Relaxed structures: Pnnm CaBr2(010) on Pm-3m K3AuO(110)

4 cells of CaBr2(010) on 3 of K3AuO(110), with [001] along [1-11]; the film is strained by +3.6% and −3.7% in the plane and +0.5% along its normal. The learned potential PET-MAD placed the film on the substrate, for up to three pairs of terminations. DFT then relaxed up to 6 Å on each side of the interface, with the rest of the substrate held and the rest of the film rigid, and the same atoms of each slab alone.

The interface (18 Au, 48 Br, 24 Ca, 54 K and 18 O atoms), relaxed in r2SCAN+rVV10:
162
Lattice="5.1855 7.3334 0 -10.371 7.3334 0 0 0 57.6" pbc="T T F"
K -2.598 2.063 7.041
K -7.783 9.396 7.041
K -2.598 9.396 7.041
K -5.183 6.961 8.405
K 0.002 6.961 8.405
O -7.781 7.414 8.434
O -2.595 7.414 8.434
O 2.59 7.414 8.434
K -5.183 14.295 8.405
Au -0.004 3.418 8.679
Au -5.19 10.751 8.679
Au -0.004 10.751 8.679
K -2.596 5.343 10.096
K 2.589 5.343 10.096
K -2.596 12.677 10.096
K -7.779 8.979 10.485
K -2.593 8.979 10.485
K 2.592 8.979 10.485
Au 0 0 12.111
K -5.185 3.667 12.111
O -2.593 3.667 12.111
K 0 3.667 12.111
O 2.593 3.667 12.111
Au -5.186 7.333 12.111
Au 0 7.333 12.111
K -5.186 11 12.111
O -2.593 11 12.111
K -2.593 1.833 13.944
K -7.778 5.5 13.944
K -2.593 5.5 13.944
K 2.593 5.5 13.944
K -7.778 9.167 13.944
K -2.593 9.167 13.944
K 0 0 15.777
Au -5.186 3.667 15.777
Au 0 3.667 15.777
O -7.778 7.333 15.777
K -5.186 7.333 15.777
O -2.593 7.333 15.777
K 0 7.333 15.777
O 2.593 7.333 15.777
Au -5.186 11 15.777
K -2.593 1.833 17.611
K -7.778 5.5 17.611
K -2.593 5.5 17.611
K 2.593 5.5 17.611
K -7.778 9.167 17.611
K -2.593 9.167 17.611
Au 0 0 19.444
K -5.186 3.667 19.444
O -2.593 3.667 19.444
K 0 3.667 19.444
O 2.593 3.667 19.444
Au -5.186 7.333 19.444
Au 0 7.333 19.444
K -5.186 11 19.444
O -2.593 11 19.444
K -2.593 1.833 21.277
K -7.778 5.5 21.277
K -2.593 5.5 21.277
K 2.593 5.5 21.277
K -7.778 9.167 21.277
K -2.593 9.167 21.277
Au 0.002 3.591 23.038
Au -5.17 10.928 23.044
Au -0.019 10.938 23.043
K -10.362 7.342 23.107
K -5.183 7.349 23.125
K -0.003 7.347 23.093
O 2.596 7.32 23.11
O -2.596 7.357 23.142
O -7.771 7.32 23.154
K 2.621 5.249 24.711
K -2.612 5.268 24.703
K -2.601 12.601 24.807
K 2.562 8.986 25.127
K -7.718 8.995 25.177
K -2.59 9.038 25.202
Au 0.007 7.083 26.458
Au -5.182 14.367 26.508
Au -5.158 7.088 26.596
O -2.564 3.725 26.724
O 2.573 3.743 26.8
K -0.003 3.197 26.864
O -2.579 11.106 26.933
K 0.043 10.607 27.104
K -5.195 10.621 27.195
K -2.502 5.731 28.084
K 2.552 5.786 28.08
K -7.764 5.851 28.229
Br -4.138 4.203 30.593
Br -9.107 7.815 30.709
Br -6.375 11.578 30.742
Br -1.436 7.645 30.753
Ca 1.699 2.998 31.94
Ca -1.102 10.218 31.925
Ca -3.723 6.612 32.083
Ca 4.22 6.737 32.097
Br -1.004 2.201 32.998
Br -6.354 5.682 33.026
Br 1.549 5.773 32.991
Br -3.727 9.418 33.001
Br -7.488 9.382 34.341
Br 0.297 9.37 34.279
Br -2.337 5.714 34.378
Br -4.925 13.072 34.424
Ca -2.352 2.989 35.408
Ca -7.538 6.663 35.427
Ca 0.238 6.661 35.395
Ca -4.946 10.329 35.424
Br 0.105 4.005 36.6
Br -5.08 7.672 36.6
Br 2.698 7.672 36.6
Br -2.487 11.339 36.6
Br -3.783 4.003 37.68
Br -8.969 7.669 37.68
Br -1.191 7.669 37.68
Br -6.376 11.336 37.68
Ca 1.538 2.99 38.87
Ca -3.648 6.657 38.87
Ca 4.13 6.657 38.87
Ca -1.055 10.324 38.87
Br -0.921 1.98 40.059
Br -6.106 5.647 40.059
Br 1.672 5.647 40.059
Br -3.514 9.314 40.059
Br -2.218 5.653 41.149
Br -7.403 9.319 41.149
Br 0.375 9.319 41.149
Br -4.81 12.986 41.149
Ca -2.35 2.994 42.336
Ca -7.536 6.66 42.336
Ca 0.243 6.66 42.336
Ca -4.943 10.327 42.336
Br 0.105 4.005 43.529
Br -5.08 7.672 43.529
Br 2.698 7.672 43.529
Br -2.487 11.339 43.529
Br -3.783 4.003 44.609
Br -8.969 7.669 44.609
Br -1.191 7.669 44.609
Br -6.376 11.336 44.609
Ca 1.54 2.988 45.788
Ca -3.645 6.655 45.788
Ca 4.133 6.655 45.788
Ca -1.053 10.322 45.788
Br -1.018 2.048 46.837
Br -6.204 5.715 46.837
Br 1.575 5.715 46.837
Br -3.611 9.381 46.837
Br -2.361 5.751 48.182
Br -7.547 9.418 48.182
Br 0.231 9.418 48.182
Br -4.954 13.085 48.182
Ca -2.293 2.951 49.194
Ca -7.478 6.618 49.194
Ca 0.3 6.618 49.194
Ca -4.886 10.285 49.194
Br -0.093 4.147 50.527
Br -5.278 7.813 50.527
Br 2.5 7.813 50.527
Br -2.686 11.48 50.527

The strained slab of Pnnm CaBr2(010) alone (48 Br and 24 Ca atoms), relaxed in r2SCAN+rVV10:
72
Lattice="5.1855 7.3334 0 -10.371 7.3334 0 0 0 33.6" pbc="T T F"
Br -3.933 4.097 6.877
Br -9.115 7.776 6.875
Br -1.342 7.765 6.877
Br -6.519 11.44 6.878
Ca 1.647 2.915 8.212
Ca -3.545 6.571 8.213
Ca 4.24 6.582 8.212
Ca -0.951 10.238 8.212
Br -1.013 2.045 9.225
Br -6.202 5.707 9.224
Br 1.58 5.712 9.225
Br -3.607 9.372 9.226
Br -2.265 5.673 10.571
Br -7.452 9.341 10.571
Br 0.328 9.341 10.571
Br -4.858 13.008 10.57
Ca -2.303 2.95 11.619
Ca -7.488 6.616 11.618
Ca 0.289 6.617 11.618
Ca -4.897 10.284 11.618
Br 0.152 3.965 12.798
Br -5.033 7.631 12.798
Br 2.745 7.631 12.798
Br -2.44 11.298 12.798
Br -3.736 3.962 13.879
Br -8.922 7.628 13.879
Br -1.144 7.628 13.879
Br -6.329 11.295 13.879
Ca 1.585 2.95 15.069
Ca -3.601 6.616 15.069
Ca 4.178 6.616 15.069
Ca -1.008 10.283 15.069
Br -0.874 1.94 16.257
Br -6.059 5.606 16.257
Br 1.719 5.606 16.257
Br -3.466 9.273 16.257
Br -2.171 5.612 17.348
Br -7.356 9.279 17.348
Br 0.422 9.279 17.348
Br -4.763 12.945 17.348
Ca -2.303 2.953 18.535
Ca -7.488 6.62 18.535
Ca 0.29 6.62 18.535
Ca -4.896 10.286 18.535
Br 0.152 3.965 19.727
Br -5.033 7.631 19.727
Br 2.745 7.631 19.727
Br -2.44 11.298 19.727
Br -3.736 3.962 20.808
Br -8.922 7.628 20.808
Br -1.144 7.628 20.808
Br -6.329 11.295 20.808
Ca 1.587 2.947 21.986
Ca -3.598 6.614 21.986
Ca 4.18 6.614 21.986
Ca -1.005 10.281 21.986
Br -0.971 2.007 23.035
Br -6.156 5.674 23.035
Br 1.622 5.674 23.035
Br -3.564 9.341 23.035
Br -2.314 5.71 24.38
Br -7.5 9.377 24.38
Br 0.279 9.377 24.38
Br -4.907 13.044 24.38
Ca -2.246 2.911 25.393
Ca -7.431 6.577 25.393
Ca 0.347 6.577 25.393
Ca -4.838 10.244 25.393
Br -0.046 4.106 26.725
Br -5.231 7.772 26.725
Br 2.547 7.772 26.725
Br -2.638 11.439 26.725
